Relaxed structures from a DFT study of interstitial O at the asymmetric 77° grain boundary (9 -5 -4 -3)/(-3 8 -5 -7) in hcp Ru

They can include metastable forms and reference structures, such as a clean host or a free molecule. Learned potentials proposed many of the starting structures, and made any amorphous part.

The clean boundary (Ru202), relaxed in r2SCAN:
202
Lattice="8.3278 0 0 -1.3171 11.0508 0 1.7931 0.1857 30.1138" pbc="T T T"
Ru 3.395 1.714 0.14
Ru -0.766 6.839 0.151
Ru 6.024 10.28 0.4
Ru 3.179 4.324 0.465
Ru 1.647 7.786 0.692
Ru 7.122 1.825 0.766
Ru 5.583 5.268 0.989
Ru 1.422 10.39 1.055
Ru 1.201 2.765 1.303
Ru 5.367 7.893 1.323
Ru 5.152 0.276 1.586
Ru 0.987 5.38 1.629
Ru 4.939 2.874 1.94
Ru -0.553 8.846 1.89
Ru 3.391 6.329 2.173
Ru 0.554 0.401 2.257
Ru 7.344 3.816 2.498
Ru 3.165 8.955 2.524
Ru 7.107 6.454 2.744
Ru 2.967 1.336 2.82
Ru 5.601 9.898 3.041
Ru 2.73 3.936 3.073
Ru 1.181 7.4 3.334
Ru 6.698 1.447 3.41
Ru 5.123 4.859 3.629
Ru 0.981 10.029 3.711
Ru 4.945 7.491 3.942
Ru 0.776 2.355 3.992
Ru 3.38 10.97 4.247
Ru 0.569 4.96 4.28
Ru 7.338 8.475 4.506
Ru 4.563 2.496 4.652
Ru 2.912 5.983 4.751
Ru 7.204 11.053 4.987
Ru 2.704 8.579 5.119
Ru 6.924 3.437 5.16
Ru 6.712 6 5.231
Ru 2.594 0.98 5.523
Ru 5.049 9.519 5.522
Ru 2.347 3.561 5.633
Ru 0.721 7.011 5.903
Ru 6.339 1.055 6.03
Ru 4.768 4.562 6.314
Ru 0.634 9.639 6.336
Ru 4.222 7.094 6.573
Ru 0.498 2.06 6.718
Ru 0.107 4.663 6.985
Ru 3.142 10.584 6.994
Ru 4.364 2.179 7.471
Ru 6.522 6.382 7.526
Ru 5.965 8.921 7.525
Ru 2.52 3.958 7.973
Ru 1.992 6.531 7.956
Ru -0.777 10.835 8.137
Ru -0.062 8.176 8.245
Ru 6.863 1.459 8.421
Ru 6.265 3.995 8.448
Ru 3.689 8.358 8.735
Ru 4.298 5.748 8.768
Ru 2.309 1.572 8.985
Ru 1.649 10.055 8.973
Ru 0.304 3.274 9.256
Ru 8.06 5.836 9.422
Ru 5.411 10.192 9.639
Ru 6.065 7.621 9.739
Ru 4.7 0.853 9.828
Ru 4.09 3.394 9.932
Ru 2.119 5.178 10.247
Ru 1.469 7.748 10.258
Ru 8.454 0.972 10.521
Ru 7.794 9.472 10.521
Ru 6.483 2.713 10.771
Ru 5.841 5.249 10.832
Ru 3.862 7.02 11.091
Ru 3.2 9.604 11.116
Ru 2.536 0.269 11.313
Ru 1.885 2.803 11.365
Ru 8.248 4.562 11.678
Ru 7.603 7.145 11.749
Ru 6.262 0.398 11.997
Ru 5.603 8.903 11.975
Ru 4.295 2.125 12.213
Ru 3.644 4.686 12.302
Ru 1.674 6.436 12.562
Ru 1.013 9.009 12.597
Ru 7.355 10.758 12.831
Ru 8.027 2.241 12.877
Ru 6.055 3.981 13.126
Ru 5.391 6.551 13.178
Ru 3.415 8.304 13.424
Ru 2.758 10.856 13.451
Ru 2.105 1.551 13.698
Ru 1.451 4.1 13.759
Ru 7.8 5.85 14.015
Ru 7.14 8.419 14.068
Ru 5.823 1.662 14.342
Ru 5.168 10.162 14.31
Ru 3.857 3.401 14.59
Ru 3.2 5.969 14.644
Ru 1.221 7.723 14.89
Ru 0.565 10.279 14.934
Ru 8.239 0.957 15.18
Ru 7.583 3.514 15.224
Ru 5.604 5.268 15.47
Ru 4.946 7.835 15.524
Ru 3.636 1.074 15.804
Ru 2.98 9.575 15.772
Ru 1.664 2.818 16.046
Ru 1.004 5.387 16.098
Ru 7.352 7.137 16.355
Ru 6.698 9.685 16.416
Ru 6.046 0.381 16.663
Ru 5.388 2.932 16.69
Ru 3.413 4.685 16.935
Ru 2.749 7.255 16.988
Ru 0.777 8.996 17.237
Ru 1.449 0.478 17.283
Ru 7.791 2.228 17.517
Ru 7.129 4.801 17.552
Ru 5.16 6.551 17.812
Ru 4.508 9.112 17.901
Ru 3.201 2.334 18.139
Ru 2.542 10.838 18.116
Ru 1.2 4.092 18.364
Ru 0.555 6.674 18.436
Ru 6.919 8.433 18.749
Ru 6.268 10.967 18.8
Ru 5.604 1.632 18.998
Ru 4.942 4.217 19.023
Ru 2.963 5.988 19.282
Ru 2.321 8.523 19.342
Ru 1.01 1.764 19.592
Ru 0.35 10.264 19.593
Ru 7.335 3.488 19.856
Ru 6.684 6.058 19.867
Ru 4.714 7.843 20.182
Ru 4.103 10.383 20.286
Ru 2.739 3.615 20.374
Ru 3.393 1.045 20.475
Ru 0.744 5.401 20.692
Ru 8.5 7.963 20.858
Ru 7.155 1.181 21.141
Ru 6.494 9.664 21.129
Ru 4.506 5.489 21.346
Ru 5.115 2.878 21.379
Ru 2.539 7.242 21.666
Ru 1.941 9.778 21.693
Ru 8.866 3.061 21.869
Ru 9.581 0.402 21.976
Ru 6.284 7.279 22.141
Ru 6.811 4.706 22.158
Ru 2.838 2.316 22.588
Ru 2.282 4.855 22.588
Ru 4.44 9.058 22.643
Ru 5.661 0.652 23.12
Ru 8.697 6.573 23.129
Ru 8.305 9.176 23.396
Ru 4.582 4.142 23.541
Ru 8.17 1.598 23.777
Ru 4.035 6.674 23.8
Ru 2.465 10.182 24.083
Ru 8.083 4.225 24.211
Ru 6.457 7.675 24.481
Ru 3.755 1.718 24.592
Ru 6.21 10.256 24.59
Ru 2.092 5.236 24.883
Ru 6.1 2.657 24.995
Ru 1.88 7.8 24.954
Ru 1.6 0.184 25.127
Ru 5.891 5.253 25.363
Ru 4.24 8.741 25.462
Ru 1.466 2.762 25.607
Ru 8.235 6.276 25.834
Ru 5.424 0.267 25.866
Ru 8.028 8.881 26.122
Ru 3.858 3.745 26.171
Ru 7.822 1.207 26.403
Ru 3.681 6.377 26.485
Ru 2.106 9.79 26.704
Ru 7.623 3.836 26.78
Ru 6.073 7.301 27.041
Ru 3.203 1.338 27.072
Ru 5.837 9.901 27.294
Ru 1.697 4.782 27.37
Ru 5.639 2.281 27.589
Ru 1.46 7.42 27.616
Ru 5.413 4.908 27.941
Ru 8.249 10.836 27.857
Ru 9.357 2.39 28.224
Ru 3.865 8.363 28.174
Ru 7.817 5.857 28.485
Ru 3.652 10.961 28.527
Ru 3.437 3.343 28.79
Ru 7.602 8.471 28.811
Ru 7.382 0.846 29.059
Ru 3.221 5.969 29.124
Ru 1.682 9.411 29.347
Ru 7.157 3.45 29.422
Ru 5.625 6.912 29.649
Ru 2.779 0.956 29.714
Ru 9.57 4.397 29.962
Ru 5.409 9.522 29.974
